Relaxed point defects in Ti2Si (Fddd)

Each is one defect in a periodic cell, named by the atoms that it adds and removes. Nearby atoms may have rearranged, and its site needn't be the most stable one. Unless it was free, the lattice is the bulk crystal's, which may come from another functional.

One Ti vacancy (Si16Ti31, net moment 2.5 μB), relaxed in r2SCAN:
47
Lattice="0 -4.2807 -8.7386 4.9828 -8.5615 0 0 -17.123 0" pbc="T T T"
Si 4.415 -26.762 -8.7
Si 3.098 -20.329 -8.73
Si 0.666 -16.083 -8.664
Si 3.113 -11.766 -8.719
Si 0.634 -7.491 -8.729
Ti 3.108 -24.598 -7.92
Ti 0.609 -20.399 -7.91
Ti 3.171 -16 -7.901
Ti 0.617 -11.77 -7.889
Ti 3.112 -21.818 -6.556
Ti 3.102 -18.853 -6.552
Ti 0.623 -14.532 -6.553
Ti 3.119 -13.257 -6.555
Ti 3.13 -10.283 -6.557
Ti 0.624 -8.98 -6.556
Ti 0.625 -6.005 -6.557
Ti 3.059 -24.559 -5.208
Ti 0.642 -20.402 -5.195
Ti 3.123 -16.042 -5.192
Ti 0.627 -11.768 -5.224
Si 3.126 -20.334 -4.383
Si 1.818 -18.206 -4.41
Si 0.582 -16.085 -4.447
Si 3.125 -11.763 -4.389
Si 1.879 -9.624 -4.354
Si 0.612 -7.491 -4.382
Si 4.36 -22.464 -4.341
Si 4.356 -13.917 -4.344
Ti 4.34 -18.191 -3.532
Ti 1.858 -13.927 -3.54
Ti 4.344 -9.637 -3.482
Ti 1.87 -5.347 -3.512
Ti 4.362 -23.964 -2.185
Ti 1.885 -19.693 -2.189
Ti 1.859 -16.719 -2.228
Ti 4.343 -15.41 -2.187
Ti 4.364 -12.423 -2.183
Ti 1.871 -11.119 -2.182
Ti 1.86 -8.13 -2.184
Ti 4.377 -20.987 -2.149
Ti 1.886 -13.918 -0.902
Ti 4.372 -18.209 -0.845
Ti 4.361 -9.625 -0.845
Ti 1.891 -5.347 -0.829
Si 1.876 -18.194 -0.035
Si 4.349 -13.908 -0.018
Si 1.868 -9.624 -0.024

One Si vacancy (Si15Ti32), relaxed in r2SCAN:
47
Lattice="0 -4.2807 -8.7386 4.9828 -8.5615 0 0 -17.123 0" pbc="T T T"
Si 3.115 -20.333 -8.716
Si 0.624 -16.052 -8.715
Si 3.114 -11.772 -8.719
Ti 3.116 -24.591 -7.906
Ti 0.618 -20.345 -7.892
Ti 3.113 -16.075 -7.907
Ti 0.628 -11.76 -7.888
Ti 3.107 -21.843 -6.555
Ti 3.12 -18.824 -6.556
Ti 0.623 -17.55 -6.557
Ti 0.621 -14.555 -6.554
Ti 3.132 -13.279 -6.561
Ti 3.1 -10.266 -6.56
Ti 0.606 -9 -6.571
Ti 0.641 -5.986 -6.577
Ti 3.114 -24.613 -5.239
Ti 0.624 -20.34 -5.223
Ti 3.116 -16.055 -5.236
Ti 0.622 -11.766 -5.216
Si 3.11 -20.334 -4.388
Si 0.619 -16.056 -4.391
Si 4.366 -13.916 -4.352
Si 3.119 -11.772 -4.393
Si 0.627 -7.488 -4.402
Si 4.356 -22.474 -4.341
Si 1.866 -18.195 -4.346
Si 1.87 -9.627 -4.346
Ti 4.359 -18.19 -3.521
Ti 1.871 -13.913 -3.521
Ti 4.366 -9.639 -3.49
Ti 1.86 -5.345 -3.49
Ti 4.361 -23.978 -2.18
Ti 4.348 -20.966 -2.178
Ti 1.858 -19.675 -2.167
Ti 1.867 -16.692 -2.183
Ti 4.363 -15.415 -2.187
Ti 4.37 -12.433 -2.171
Ti 1.881 -11.139 -2.181
Ti 1.868 -8.127 -2.183
Ti 4.364 -18.193 -0.855
Ti 1.865 -13.913 -0.855
Ti 4.384 -9.639 -0.815
Ti 1.844 -5.344 -0.815
Si 4.352 -22.47 -0.021
Si 1.872 -18.201 -0.028
Si 4.358 -13.904 -0.028
Si 1.876 -9.635 -0.021
